Relaxed structures: amorphous SiO2/HfO2 with an oxide layer of 75% Na and 25% La

Each slab has the added oxide between SiO2 below and HfO2 above. Learned potentials melted, quenched and relaxed it. DFT then relaxed only its middle, for up to 12 steps.

A slab (Hf24La2Na6O102Si24), relaxed in r2SCAN:
158
Lattice="10.5 0 0 0 10.5 0 0 0 29" pbc="T T F"
O 6.786 10.088 5.46
O 1.712 0.873 5.588
O 9.535 0.22 5.665
O 4.285 0.281 5.653
O 4.627 8.132 5.719
O 7.779 2.079 6.019
O 3.583 2.873 6.012
O 4.343 5.45 5.967
O 2.183 6.984 6.034
Si 5.308 9.598 6.07
Si 8.001 0.454 6.198
Si 3.167 1.306 6.22
O 9.868 6.897 6.344
Si 0.483 0.132 6.4
Si 3.774 6.914 6.431
O 8.024 4.979 6.611
O 0.832 9.074 6.673
Si 4.42 4.039 6.794
Si 0.841 7.464 6.822
Si 7.532 3.424 6.943
O 5.934 3.531 7.001
Si 8.569 6.41 7.233
O 7.524 7.674 7.475
O 5.565 9.463 7.667
O 7.997 10.326 7.727
O 0.487 0.898 7.846
O 3.092 1.121 7.826
O 3.866 6.94 8.075
Si 7.041 9.083 8.229
O 8.294 2.97 8.294
O 3.903 4.361 8.309
O 1.005 6.893 8.346
O 9.058 6.115 8.744
Si 1.804 0.98 8.791
O 1.706 2.6 9.205
Si 3.947 5.738 9.182
Si 10.488 6.259 9.478
Na 4.181 8.522 9.607
O 0.241 4.695 9.747
O 6.91 1.066 9.791
Si 7.771 2.452 9.787
O 6.913 8.956 9.806
O 2.414 0.324 10.137
Si 1.587 3.895 10.126
O 2.668 5.159 10.149
O 4.932 6.373 10.225
O 6.756 3.597 10.368
O 4.812 10.281 10.651
Si 6.455 10.282 10.696
O 10.454 7.18 10.799
O 8.934 2.145 10.908
Na 6.963 6.024 11.135
Si 3.698 0.872 11.16
O 4.558 2.291 11.152
O 1.393 3.284 11.62
Si 5.818 3.243 11.725
Na 3.671 5.781 12.23
O 6.934 10.058 12.157
Si 10.094 6.872 12.411
Si 8.597 2.065 12.537
O 5.434 4.546 12.496
O 3.129 0.683 12.611
O 6.956 2.372 12.621
O 0.406 5.467 12.629
O 8.555 6.77 12.691
Si 0.552 3.905 12.848
O 9.593 3.259 13.136
O 0.486 7.877 13.379
O 8.845 0.877 13.57
O 1.553 3.658 14.112
La 6.594 0.175 14.316
O 2.846 8.877 14.263
O 2.366 6.252 14.422
Na 7.094 6.402 14.398
Si 1.703 7.787 14.492
La 2.745 0.614 14.776
O 4.789 1.98 14.917
Si 2.157 4.791 15.135
Na 9.441 2.33 15.433
O 3.58 4.224 15.636
O 6.957 8.565 15.602
Na 9.632 9.671 15.642
Si 4.949 3.334 15.788
O 6.18 4.428 15.793
O 7.402 1.364 16.006
O 1.044 8.131 15.958
O 0.906 1.122 16.151
O 1.068 4.913 16.301
O 5.089 2.822 17.383
Hf 6.707 8.391 17.496
O 5.517 10.115 17.538
O 5.52 6.686 17.583
O 2.874 10.104 17.63
Hf 6.607 4.939 17.724
O 8.037 6.47 17.652
Hf 6.735 1.262 17.82
O 2.895 6.576 17.784
O 8.093 10.023 17.782
O 7.781 3.187 17.857
Hf 1.744 8.304 17.856
Hf 1.467 1.134 18.033
O 2.331 3.055 18.036
Hf 1.541 5.043 18.215
O 0.441 9.721 18.491
O 0.461 6.921 18.612
O 10.27 1.597 18.971
O 10.312 4.568 19.077
O 5.221 4.736 19.211
Hf 3.998 3.01 19.266
Hf 9.163 6.461 19.305
Hf 4.277 6.656 19.276
Hf 4.233 10.081 19.259
O 5.24 1.377 19.433
Hf 9.009 3.106 19.389
O 5.392 8.389 19.427
Hf 9.231 10.182 19.357
O 2.827 8.355 19.724
O 2.732 1.219 19.794
O 7.903 1.286 19.77
O 2.79 4.872 19.839
O 7.888 4.887 19.828
O 8.357 8.302 19.757
O 9.19 3.07 21.449
O 9.189 6.569 21.45
O 9.188 10.068 21.45
O 3.939 3.074 21.453
O 3.94 6.572 21.451
O 3.939 10.071 21.452
O 1.411 3.07 21.648
O 6.662 3.069 21.647
O 1.411 6.571 21.646
O 6.66 6.569 21.645
O 1.411 10.072 21.647
O 6.66 10.069 21.645
Hf 2.523 1.321 21.936
Hf 7.773 1.319 21.932
Hf 2.524 4.822 21.936
Hf 7.774 4.819 21.932
Hf 2.525 8.322 21.935
Hf 7.773 8.32 21.932
Hf 5.188 3.07 23.037
Hf 10.436 3.069 23.035
Hf 5.187 6.569 23.036
Hf 10.436 6.569 23.035
Hf 5.188 10.069 23.037
Hf 10.438 10.068 23.036
O 3.89 1.323 23.41
O 9.139 1.322 23.407
O 3.89 4.826 23.411
O 9.14 4.821 23.408
O 3.89 8.322 23.411
O 9.14 8.32 23.407
O 1.082 1.319 23.459
O 6.332 1.319 23.458
O 1.081 4.82 23.458
O 6.332 4.818 23.457
O 1.082 8.32 23.459
O 6.333 8.319 23.455

A slab (Hf24La2Na6O102Si24), relaxed in r2SCAN:
158
Lattice="10.5 0 0 0 10.5 0 0 0 28" pbc="T T F"
O 7.659 10.104 5.148
O 9.969 1.146 5.245
O 10.209 9.089 5.158
O 5.078 9.391 5.223
O 5.818 1.536 5.263
O 4.571 6.675 5.339
O 2.568 8.235 5.358
O 1.618 2.688 5.508
Si 6.171 0 5.724
O 4.926 4.071 5.71
O 2.42 5.132 5.749
Si 9.177 10.267 5.678
Si 4.148 8.184 5.812
O 7.561 3.459 5.897
Si 1.2 8.951 5.872
O 1.77 10.483 5.884
Si 0.911 1.338 6.014
Si 6.017 2.934 6.102
Si 4.015 5.354 6.127
Si 1.333 4.062 6.343
O 10.188 4.301 6.349
Si 8.727 3.839 6.987
O 0.701 8.116 7.176
O 9.097 10.41 7.318
O 6.209 0.022 7.354
O 4.386 8.223 7.435
O 0.667 1.459 7.614
O 5.759 2.565 7.673
O 4.184 5.686 7.736
O 8.077 5.046 7.848
O 1.819 3.884 7.864
O 8.884 2.545 7.96
Si 9.695 1.157 8.204
Si 5.887 1.155 8.464
Si 4.749 7.035 8.495
O 1.764 6.343 8.743
O 6.361 6.863 8.705
Si 0.97 7.788 8.711
Na 7.977 8.624 8.981
Na 4.288 3.66 9.2
Si 1.403 4.824 9.157
Si 7.147 5.451 9.162
O 4.55 1.113 9.366
O 1.947 8.833 9.447
O 7.099 1.029 9.481
O 10.051 7.555 9.451
O 9.64 0.677 9.715
O 10.376 4.937 9.664
O 6.215 4.393 9.817
O 4.11 7.356 9.912
O 2.273 4.103 10.328
O 8.123 6.088 10.314
Si 9.733 6.241 10.466
Si 8.216 0.582 10.599
Si 3.018 8.35 10.659
O 2.527 1.499 10.814
Si 3.978 0.778 10.879
O 3.866 9.698 11.034
O 8.022 9.594 11.051
Si 1.836 2.859 11.341
O 0.25 2.753 11.392
O 8.265 1.865 11.615
O 2.268 7.692 11.845
O 10.082 6.54 11.953
O 4.866 1.434 12.071
Na 7.049 4.156 12.068
Na 0.242 8.841 12.133
Na 7.77 7.666 12.209
Si 9.648 2.15 12.469
O 2.481 3.275 12.739
O 10.158 0.663 12.877
Na 1.571 5.951 13.042
Si 5.292 1.774 13.636
O 9.414 3.216 13.629
O 6.633 5.866 13.652
O 6.138 3.099 13.835
O 7.339 8.778 14.231
O 5.878 0.427 14.312
Si 2.487 2.789 14.322
O 0.365 8.915 14.41
O 1.542 1.534 14.529
O 3.969 2.08 14.582
Hf 0.02 0.335 14.816
O 8.46 0.628 14.992
O 2.511 4.221 15.025
Si 7.149 10.185 14.956
Hf 6.797 7.015 15.082
La 4.801 4.5 15.403
O 8.921 6.612 15.382
O 4.689 7.082 15.435
La 8.823 4.042 15.722
Hf 10.345 7.778 15.965
O 10.124 2.016 16.431
O 1.508 6.64 16.436
O 6.787 5.591 16.547
O 7 9.92 16.592
O 9.835 9.676 16.681
Hf 3.339 7.619 16.849
O 1.93 9.482 16.785
O 7.447 2.43 16.887
O 2.314 2.236 17.031
Hf 8.672 0.818 17.242
Hf 3.218 0.539 17.335
O 4.43 9.212 17.375
O 5.022 3.906 17.655
O 10.288 4.415 17.652
O 4.197 6.347 17.996
O 10.17 7.602 18.08
Hf 0.8 2.637 18.196
O 4.921 0.964 18.284
Hf 6.183 2.579 18.428
Hf 6.047 5.804 18.41
Hf 0.957 5.934 18.398
Hf 6.07 9.579 18.413
Hf 0.656 9.442 18.452
O 10.146 0.804 18.658
O 6.842 7.724 18.748
O 2.158 0.477 18.948
O 7.396 0.637 18.906
O 2.086 7.765 18.886
O 1.956 4.242 18.955
O 7.261 4.246 19.002
O 0.835 2.461 20.555
O 6.086 2.463 20.559
O 0.84 5.964 20.558
O 6.089 5.962 20.559
O 0.838 9.466 20.558
O 6.088 9.465 20.56
O 3.363 2.463 20.757
O 8.614 2.462 20.755
O 3.367 5.961 20.756
O 8.617 5.963 20.753
O 3.366 9.463 20.756
O 8.615 9.463 20.762
Hf 2.253 0.712 21.041
Hf 7.503 0.712 21.045
Hf 2.253 4.213 21.042
Hf 7.502 4.212 21.042
Hf 2.255 7.712 21.042
Hf 7.504 7.712 21.044
Hf 4.838 2.462 22.147
Hf 10.09 2.461 22.143
Hf 4.841 5.961 22.145
Hf 10.089 5.961 22.143
Hf 4.84 9.463 22.145
Hf 10.093 9.461 22.146
O 0.888 0.713 22.515
O 6.136 0.714 22.517
O 0.885 4.212 22.513
O 6.136 4.211 22.516
O 0.887 7.714 22.514
O 6.137 7.711 22.516
O 3.695 0.713 22.568
O 8.947 0.714 22.57
O 3.694 4.213 22.571
O 8.944 4.213 22.566
O 3.696 7.713 22.567
O 8.946 7.71 22.57

A slab (Hf24La2Na6O102Si24), relaxed in r2SCAN:
158
Lattice="10.5 0 0 0 10.5 0 0 0 29" pbc="T T F"
O 7.376 3.233 5.231
O 6.539 0.26 5.64
Si 7.037 1.801 6.017
O 9.09 5.178 6.132
O 6.461 5.6 6.186
Si 7.638 4.477 6.272
O 8.537 1.467 6.544
O 4.227 7.091 6.645
O 10.352 9.984 6.601
O 6.605 8.215 6.704
O 0.634 2.072 6.825
O 5.668 2.308 6.756
O 10.481 7.232 6.86
Si 6.073 9.755 6.856
Si 5.798 6.813 7.015
O 4.453 9.65 6.993
Si 9.944 0.983 7.131
O 2.06 8.692 7.126
O 3.15 3.108 7.222
O 0.946 4.693 7.233
Si 10.15 5.696 7.257
Si 0.469 8.68 7.377
Si 3.575 8.362 7.463
Si 1.544 3.213 7.562
O 7.687 3.846 7.77
Si 4.573 2.698 7.882
O 6.627 10.364 8.272
O 5.784 6.479 8.622
O 9.738 0.863 8.731
O 4.537 1.378 8.838
O 5.279 3.87 8.797
O 9.519 5.755 8.75
O 1.895 0.373 8.882
O 0.088 8.867 8.959
O 3.736 7.984 9.052
O 1.504 2.949 9.15
Si 6.876 3.673 9.155
Si 5.978 0.838 9.403
Si 0.401 10.419 9.412
O 7.006 2.12 9.676
Si 4.93 7.177 9.828
Si 1.964 1.606 10.047
O 7.524 4.682 10.228
Si 8.982 5.454 10.23
O 6.054 8.048 10.626
O 5.807 0.08 10.813
O 0.621 0.709 10.819
O 10.028 4.405 10.864
O 4.222 6.143 10.853
O 3.061 1.754 11.113
Na 9.095 1.8 11.131
O 8.846 6.731 11.196
Si 6.466 9.309 11.642
O 1.963 4.9 11.826
O 8.042 9.834 11.826
Na 2.562 9.648 12.021
Si 3.138 6.046 12.149
Si 0.425 4.575 12.223
Na 6.093 6.432 12.547
O 2.69 7.449 12.671
Na 3.346 3.005 12.842
Si 9.28 6.975 12.789
O 0.1 3.156 12.9
O 9.973 8.452 12.886
O 10.353 5.796 13.114
O 6.013 8.897 13.083
O 9.828 0.653 13.162
O 4.069 5.153 13.196
Si 9.007 9.748 13.199
O 7.991 6.866 13.714
O 3.567 10.166 13.856
O 1.708 1.594 13.97
Si 0.111 1.891 13.964
Na 5.842 0.347 14.284
O 8.298 9.544 14.629
Si 2.984 0.881 14.726
O 5.175 6.92 14.689
Si 4.376 5.495 14.796
O 4.143 2.025 14.876
Hf 6.901 7.989 15.206
O 9.831 2.179 15.294
O 5.458 4.414 15.252
La 3.435 8.439 15.525
O 3.013 5.69 15.646
O 5.595 9.302 15.893
O 2.424 0.122 16.02
O 6.659 1.283 16.359
Hf 5.383 2.761 16.409
Na 9.322 4.228 16.476
O 7.145 6.784 16.739
La 9.466 0.42 16.989
O 7.09 3.909 17.446
O 4.17 1.46 17.591
O 0.865 4.373 17.619
O 0.794 9.382 17.649
O 0.879 1.603 17.691
O 4.318 4.068 17.695
O 4.294 6.684 17.698
O 7.615 9.492 17.665
Hf 2.581 5.324 17.845
O 3.975 9.36 17.766
Hf 5.806 10.468 17.759
Hf 6 5.626 17.968
Hf 2.342 0.314 18.113
O 9.141 1.935 18.658
O 9.416 7.145 18.816
O 2.155 6.992 18.894
O 6.082 1.746 19.106
Hf 0.586 3.025 19.108
Hf 0.523 8.233 19.245
Hf 7.85 8.254 19.235
Hf 4.212 2.77 19.343
Hf 7.669 3.078 19.26
Hf 4.153 8.072 19.273
O 6.154 7.031 19.373
O 2.487 1.76 19.573
O 2.568 4.301 19.632
O 5.786 9.521 19.634
O 9.411 4.184 19.742
O 5.911 4.341 19.734
O 2.436 9.457 19.755
O 9.428 9.539 19.77
O 0.681 3.106 21.368
O 4.176 3.106 21.367
O 7.678 3.111 21.362
O 0.676 8.357 21.365
O 4.184 8.358 21.363
O 7.675 8.359 21.365
O 7.679 0.387 21.549
O 0.677 0.382 21.565
O 4.181 0.382 21.558
O 0.681 5.631 21.56
O 4.178 5.633 21.556
O 7.678 5.634 21.558
Hf 5.927 4.518 21.848
Hf 9.428 4.52 21.848
Hf 2.428 9.769 21.848
Hf 5.931 9.766 21.847
Hf 9.426 9.769 21.849
Hf 2.429 4.517 21.852
Hf 4.18 1.851 22.95
Hf 7.678 1.853 22.944
Hf 0.679 7.103 22.948
Hf 4.18 7.103 22.948
Hf 7.678 7.103 22.949
Hf 0.678 1.855 22.952
O 2.428 3.145 23.326
O 5.927 3.144 23.318
O 9.427 3.146 23.319
O 2.429 8.396 23.317
O 5.928 8.395 23.323
O 9.423 8.396 23.32
O 2.43 0.704 23.375
O 5.933 0.702 23.372
O 9.424 0.705 23.375
O 2.43 5.955 23.376
O 5.927 5.952 23.375
O 9.428 5.955 23.374

A slab (Hf24La2Na6O102Si24), relaxed in r2SCAN:
158
Lattice="10.5 0 0 0 10.5 0 0 0 28" pbc="T T F"
O 6.931 1.698 5.007
O 6.355 4.455 5.237
O 7.755 9.486 5.231
O 8.863 3.273 5.356
O 6.727 7.056 5.506
O 9.401 7.14 5.594
Si 7.271 3.165 5.651
Si 6.895 0.259 5.809
O 0.881 2.665 5.844
O 5.298 10.439 5.811
O 4.234 6.1 5.921
Si 8.002 7.991 5.893
Si 5.842 5.8 6.052
O 1.516 6.285 6.06
O 3.029 1.208 6.429
Si 10.006 3.238 6.493
O 3.01 3.944 6.451
Si 2.876 5.554 6.645
Si 10.464 6.344 6.6
Si 2.219 2.569 6.763
O 10.113 4.796 6.939
Si 4.367 0.51 7.014
O 7.133 3.147 7.264
O 7.339 0.576 7.367
O 8.03 8.326 7.477
O 6.109 5.636 7.639
O 9.803 2.257 7.812
O 5.075 1.674 7.917
O 10.271 7.116 8.024
O 4.183 9.731 7.976
Si 6.678 1.872 8.134
O 2.779 5.827 8.244
O 1.797 2.549 8.343
Si 8.895 7.682 8.682
Si 0.353 2.402 9.015
Si 6.829 5.338 9.114
O 7.887 6.601 9.367
O 2.578 8.228 9.376
Si 3.621 9.456 9.498
O 7.944 4.146 9.634
Si 2.458 6.639 9.615
O 7.031 1.802 9.704
O 0.153 1.009 9.789
O 9.245 8.795 9.791
O 0.219 3.704 9.926
O 5.671 5.095 10.134
O 1.023 6.186 10.194
O 2.86 0.135 10.341
O 4.935 9.069 10.363
Na 3.862 3.8 10.585
Si 7.711 2.921 10.696
O 3.5 6.224 10.777
Si 0.592 4.843 11.016
Si 10.23 1.139 11.335
Si 8.866 9.005 11.34
O 9.076 2.277 11.423
O 7.285 9.299 11.526
Si 5.786 8.799 11.698
Si 2.64 0.796 11.835
Na 7.181 5.545 11.775
O 9.734 5.206 11.851
O 9.643 10.281 11.939
O 6.886 3.26 12.025
O 1.744 4.356 11.999
O 5.707 7.204 12.021
O 1.133 1.434 12.099
O 3.745 1.9 12.111
Si 4.263 6.417 12.176
O 9.314 7.765 12.204
Si 9.532 6.386 13.005
O 3.351 7.511 13.02
O 5.112 9.508 13.008
O 2.603 10.114 13.002
O 4.476 5.114 13.086
Si 3.65 9.006 13.594
La 5.259 2.83 13.65
Na 8.723 3.481 13.708
O 8.181 5.957 13.748
O 0.303 6.445 13.978
La 1.887 4.73 14.278
Na 6.226 5.935 14.833
Na 1.627 0.625 15.017
O 0.12 3.476 15.132
O 3.571 3.244 15.195
O 3.564 9 15.174
O 6.782 3.603 15.254
Na 9.398 5.756 15.526
O 1.814 4.474 16.925
O 5.423 7.176 16.911
O 1.783 1.875 16.986
O 8.838 1.891 16.961
O 1.783 7.232 17.032
O 1.658 9.726 16.964
O 5.447 9.731 17.043
O 8.83 9.66 17.025
O 5.307 2.148 17.125
Hf 7.218 3.148 17.112
Hf 0.077 3.261 17.135
O 8.858 4.414 17.079
O 8.83 7.178 17.093
Hf 3.42 3.105 17.166
Hf 3.545 8.612 17.164
Hf 0.053 8.523 17.488
Hf 7.103 8.596 17.473
O 3.803 4.764 18.33
O 6.832 4.766 18.363
Hf 5.335 0.672 18.542
Hf 1.864 5.851 18.476
Hf 1.775 0.598 18.573
Hf 8.837 0.639 18.56
Hf 8.818 5.794 18.565
Hf 5.308 6.05 18.585
O 3.552 10.007 18.637
O 0.121 4.763 18.713
O 0.049 9.932 18.912
O 7.098 9.979 18.9
O 0.063 1.982 18.966
O 3.502 1.986 19.001
O 7.123 1.986 18.985
O 0.075 7.235 19.033
O 3.581 7.293 18.956
O 7.078 7.273 19.04
O 8.82 0.85 20.675
O 1.822 0.856 20.678
O 5.325 0.856 20.677
O 1.816 6.104 20.676
O 5.323 6.107 20.673
O 8.825 6.1 20.674
O 1.823 3.381 20.866
O 5.322 3.382 20.864
O 8.822 3.376 20.87
O 1.822 8.631 20.867
O 5.322 8.633 20.865
O 8.824 8.627 20.867
Hf 0.072 2.262 21.159
Hf 3.572 2.265 21.159
Hf 7.071 2.263 21.16
Hf 0.071 7.511 21.16
Hf 3.571 7.516 21.156
Hf 7.071 7.514 21.155
Hf 1.822 4.848 22.258
Hf 5.322 4.849 22.255
Hf 8.822 4.848 22.258
Hf 1.822 10.098 22.259
Hf 5.323 10.099 22.258
Hf 8.822 10.096 22.258
O 0.07 0.888 22.63
O 3.572 0.89 22.63
O 7.072 0.89 22.634
O 0.069 6.138 22.635
O 3.57 6.14 22.626
O 7.071 6.141 22.626
O 0.073 3.697 22.685
O 3.573 3.699 22.684
O 7.069 3.7 22.685
O 0.073 8.947 22.686
O 3.573 8.948 22.686
O 7.071 8.948 22.681

A slab (Hf24La2Na6O102Si24), relaxed in r2SCAN:
158
Lattice="10.5 0 0 0 10.5 0 0 0 29" pbc="T T F"
O 0.493 5.216 5.391
O 2.573 7.153 5.579
O 10.473 7.84 5.834
O 10.097 2.412 5.995
Si 1.056 6.641 6.017
O 5.292 7.533 6.099
O 3.752 9.564 6.131
O 7.954 8.522 6.245
Si 0.107 3.94 6.383
Si 3.743 7.962 6.431
O 7.368 5.939 6.459
O 5.491 1.182 6.598
Si 6.806 7.455 6.715
O 10.063 10.273 6.721
Si 9.496 8.738 6.787
O 2.925 1.389 6.87
Si 4.159 0.345 7.023
O 8.011 1.134 7.131
Si 9.605 1.288 7.103
O 1.523 3.655 7.087
O 6.892 3.44 7.252
O 9.396 4.462 7.321
Si 6.64 1.864 7.529
Si 7.82 4.749 7.484
O 1.114 6.364 7.609
Si 2.595 2.684 7.761
O 3.295 7.754 7.996
O 3.906 3.559 8.08
O 6.683 7.696 8.326
O 9.544 8.254 8.348
O 5.128 5.672 8.548
O 10.08 1.79 8.597
O 4.412 10.347 8.56
Si 2.109 6.927 8.741
O 7.615 5.301 9.003
O 0.994 10.164 9.022
O 6.284 1.548 9.094
O 2.072 2.208 9.197
Si 4.027 4.717 9.201
Si 6.416 6.373 9.211
O 2.698 5.598 9.36
Si 0.807 1.218 9.489
Si 0.141 8.829 9.469
Si 5.376 0.374 9.764
O 1.271 7.735 9.82
O 6.326 9.666 10.287
O 4.117 4.316 10.816
O 6.337 6.582 10.78
O 9.965 9.157 10.875
O 0.344 1.171 11.044
O 4.638 1.016 11.063
O 1.39 4.602 11.485
O 8.273 0.36 11.593
Si 7.118 9.69 11.71
Si 9.859 0.018 11.758
O 8.775 5.878 11.831
Na 6.192 4.142 11.862
Si 2.91 4.418 12.042
Si 7.357 6.655 12.096
O 7.667 8.268 12.21
Si 5.181 1.102 12.628
Hf 10.297 4.843 12.608
O 6.129 10.275 12.82
O 3.013 3.091 12.909
O 5.978 2.38 13.103
O 3.147 5.68 13.131
O 6.572 5.937 13.247
O 10.247 10.495 13.275
O 9.964 3.172 13.454
O 3.957 0.703 13.649
Na 8.158 1.641 13.742
La 1.435 1.531 13.804
O 0.667 5.78 14.123
Si 2.256 6.095 14.471
Na 4.53 3.571 14.628
O 2.308 7.627 14.975
Si 4.22 0.358 15.239
Na 6.689 6.705 15.184
O 5.41 9.799 15.439
Na 9.803 7.291 15.486
O 2.781 10.278 15.645
O 1.439 2.259 15.839
O 2.711 5.172 15.757
Na 10.149 3.884 15.886
O 4.286 1.74 16.097
O 0.192 9.384 16.053
O 8.416 5.632 16.153
O 8.148 9.106 16.246
Hf 2.006 8.73 16.642
O 9.086 1.075 16.788
Si 9.399 9.955 16.834
Hf 6.319 9.205 17.063
Hf 2.608 1.824 17.345
O 6.336 7.188 17.442
O 0.733 6.985 17.504
Hf 2.309 5.567 17.702
O 3.15 7.41 17.724
O 6.596 3.659 17.835
Hf 7.72 5.536 17.91
O 1.74 0.147 17.993
O 6.798 0.456 17.978
O 1.593 3.605 17.991
Hf 8.001 2.114 18.231
O 4.59 9.577 18.179
O 9.161 3.934 18.264
O 9.653 9.519 18.427
O 3.917 5.015 18.775
O 4.162 2.004 18.928
O 8.782 6.694 19.107
La 4.874 7.299 19.339
Hf 5.3 3.712 19.419
Hf 0.038 7.322 19.376
Hf 0.403 0.223 19.511
Hf 5.404 0.352 19.474
O 9.485 1.765 19.504
Hf 0.225 3.549 19.48
O 1.072 5.534 19.781
O 6.424 5.386 19.902
O 1.424 1.969 20.013
O 6.653 2.058 19.958
O 1.211 8.921 20.029
O 6.37 9.103 20.017
O 0.08 0.239 21.615
O 5.329 0.242 21.619
O 0.081 3.74 21.611
O 5.33 3.745 21.622
O 0.078 7.239 21.612
O 5.329 7.242 21.622
O 2.61 0.238 21.819
O 7.859 0.238 21.805
O 2.611 3.737 21.816
O 7.86 3.738 21.807
O 2.61 7.24 21.817
O 7.856 7.236 21.813
Hf 1.497 1.988 22.101
Hf 6.745 1.987 22.097
Hf 1.497 5.488 22.097
Hf 6.742 5.486 22.105
Hf 1.496 8.987 22.1
Hf 6.744 8.988 22.099
Hf 4.084 0.238 23.207
Hf 9.33 0.236 23.197
Hf 4.082 3.738 23.208
Hf 9.333 3.735 23.196
Hf 4.082 7.238 23.209
Hf 9.333 7.234 23.198
O 0.128 1.99 23.571
O 2.937 1.988 23.633
O 5.38 1.991 23.573
O 8.186 1.986 23.62
O 0.128 5.485 23.568
O 2.936 5.489 23.628
O 5.379 5.489 23.583
O 8.187 5.484 23.626
O 0.129 8.984 23.572
O 2.938 8.989 23.632
O 5.381 8.991 23.578
O 8.188 8.989 23.621

A slab (Hf24La2Na6O102Si24), relaxed in r2SCAN:
158
Lattice="10.5 0 0 0 10.5 0 0 0 29" pbc="T T F"
O 1.396 0.926 5.471
O 4.021 1.155 5.512
O 2.792 8.955 5.517
O 6.609 2.054 5.666
O 0.823 3.657 5.776
Si 2.76 0.124 5.931
O 9.337 1.757 5.918
O 4.731 3.863 6.041
O 4.261 6.503 5.968
Si 0.438 2.083 6.161
Si 5.057 2.26 6.198
Si 2.963 7.455 6.348
O 1.676 6.366 6.365
O 9.622 5.495 6.577
Si 7.914 2.068 6.671
Si 0.707 5.04 6.714
Si 5.08 5.308 6.766
O 6.716 5.609 6.778
Si 8.201 5.135 7.347
O 8.079 3.522 7.375
O 2.84 0.066 7.55
O 0.707 1.94 7.743
O 5.08 1.998 7.811
O 3.342 8.028 7.825
O 7.493 1.018 7.862
O 5.368 9.921 8.125
O 1.086 4.467 8.227
O 4.499 5.243 8.295
Si 3.788 9.513 8.318
Si 6.01 0.874 8.54
O 8.447 5.785 8.804
Si 0.792 3.009 8.945
Si 3.396 4.824 9.515
O 2.466 3.376 9.621
O 2.703 6.281 9.886
O 3.499 9.205 9.892
O 5.904 1.254 10.11
O 10.407 9.299 10.084
O 10.419 2.561 10.187
Si 8.213 6.203 10.346
O 8.12 7.793 10.401
Si 3.345 7.653 10.635
O 7.905 10.273 10.683
O 4.438 4.531 10.751
Si 9.044 9.078 10.792
O 6.864 5.486 10.858
O 4.9 7.18 10.928
Si 7.097 1.028 11.212
O 8.071 2.326 11.274
O 9.414 5.706 11.318
Na 1.605 10.048 11.296
Si 5.382 5.705 11.414
Na 4.165 2.407 11.517
Si 9.652 2.348 11.636
O 2.636 8.089 11.955
O 10.062 0.962 12.379
O 9.287 8.959 12.448
O 6.296 0.86 12.612
O 10.088 3.549 12.598
Na 0.728 7.52 12.686
Si 9.505 5.09 12.844
O 5.208 5.544 13.005
Na 4.53 9.555 13.005
Si 9.516 10.257 13.398
O 8.007 4.979 13.458
O 4.374 2.979 13.631
O 2.653 0.094 13.693
O 0.032 5.825 13.772
O 8.175 0.114 14.196
Si 6.879 1.124 14.193
Si 4.742 4.436 14.151
O 7.576 2.574 14.261
Na 1.409 4.198 14.39
O 0.163 9.886 14.436
O 1.998 8.07 14.725
Si 1.778 9.666 14.689
Si 7.609 4.108 14.783
O 3.494 5.056 14.929
O 5.71 0.845 15.197
O 6.053 4.483 15.21
La 3.535 1.648 15.644
La 3.948 7.204 15.686
Na 0.075 6.91 15.758
O 8.734 4.365 15.892
O 5.534 8.708 15.945
O 2.129 10.222 16.165
O 1.759 3.174 16.324
O 4.078 3.054 17.705
O 0.369 5.366 17.747
O 3.899 5.635 17.747
O 0.303 8.259 17.721
O 3.593 8.278 17.728
Hf 5.74 9.472 17.714
O 7.421 0.295 17.842
O 3.998 0.35 17.808
Hf 2.246 4.246 17.841
O 7.596 8.315 17.76
O 7.227 3.121 17.852
Hf 8.894 4.436 17.905
O 7.23 5.645 17.876
O 0.282 0.315 17.964
Hf 2.038 9.569 18.134
Hf 5.624 4.308 18.272
Hf 9.134 9.51 18.297
O 9.379 2.841 19.05
O 2.015 2.815 19.229
Hf 3.967 1.659 19.338
Hf 7.324 1.662 19.308
Hf 0.378 6.853 19.317
Hf 7.357 7.034 19.345
O 5.578 8.105 19.288
Hf 0.388 1.627 19.428
Hf 3.781 6.99 19.351
O 2.017 8.106 19.633
O 5.599 2.901 19.726
O 2.124 5.574 19.747
O 9.084 5.583 19.715
O 9.174 8.119 19.73
O 2.189 0.332 19.794
O 5.651 0.386 19.788
O 5.554 5.62 19.837
O 9.059 0.377 19.868
O 0.357 1.494 21.472
O 3.867 1.494 21.474
O 7.357 1.494 21.475
O 0.362 6.745 21.472
O 3.865 6.743 21.473
O 7.359 6.744 21.473
O 0.362 4.214 21.661
O 3.864 4.213 21.663
O 7.366 4.214 21.665
O 0.357 9.465 21.675
O 3.861 9.464 21.672
O 7.356 9.463 21.674
Hf 2.109 0.076 21.956
Hf 5.609 0.081 21.962
Hf 9.106 0.077 21.959
Hf 2.113 5.328 21.95
Hf 5.614 5.331 21.95
Hf 9.113 5.329 21.951
Hf 0.36 2.741 23.055
Hf 3.861 2.742 23.057
Hf 7.362 2.743 23.059
Hf 0.358 7.988 23.062
Hf 3.86 7.989 23.061
Hf 7.356 7.988 23.063
O 2.11 1.442 23.428
O 5.61 1.446 23.438
O 9.107 1.443 23.431
O 2.109 6.689 23.428
O 5.611 6.691 23.432
O 9.11 6.691 23.43
O 2.11 3.884 23.475
O 5.612 3.888 23.476
O 9.114 3.886 23.481
O 2.109 9.132 23.484
O 5.607 9.135 23.491
O 9.105 9.133 23.486
